Relaxed crystal structures

Ge4Se9 (Pca21), relaxed in r2SCAN+rVV10:
{"group": "Pca2_1", "cell": {"a": 17.842, "b": 7.03, "c": 12.094}, "sites": [["Ge", "4a", 0.0418, 0.1752, 0], ["Ge", "4a", 0.145, 0.6793, 0.498], ["Ge", "4a", 0.1691, 0.8101, 0.9217], ["Ge", "4a", 0.2261, 0.308, 0.934], ["Se", "4a", 0.0082, 0.329, 0.8312], ["Se", "4a", 0.0436, 0.8386, 0.9793], ["Se", "4a", 0.0525, 0.7569, 0.6317], ["Se", "4a", 0.1093, 0.8286, 0.3295], ["Se", "4a", 0.149, 0.2954, 0.0922], ["Se", "4a", 0.1466, 0.341, 0.4809], ["Se", "4a", 0.1774, 0.5366, 0.8083], ["Se", "4a", 0.2157, 0.0538, 0.8058], ["Se", "4a", 0.2432, 0.7878, 0.0811]]}
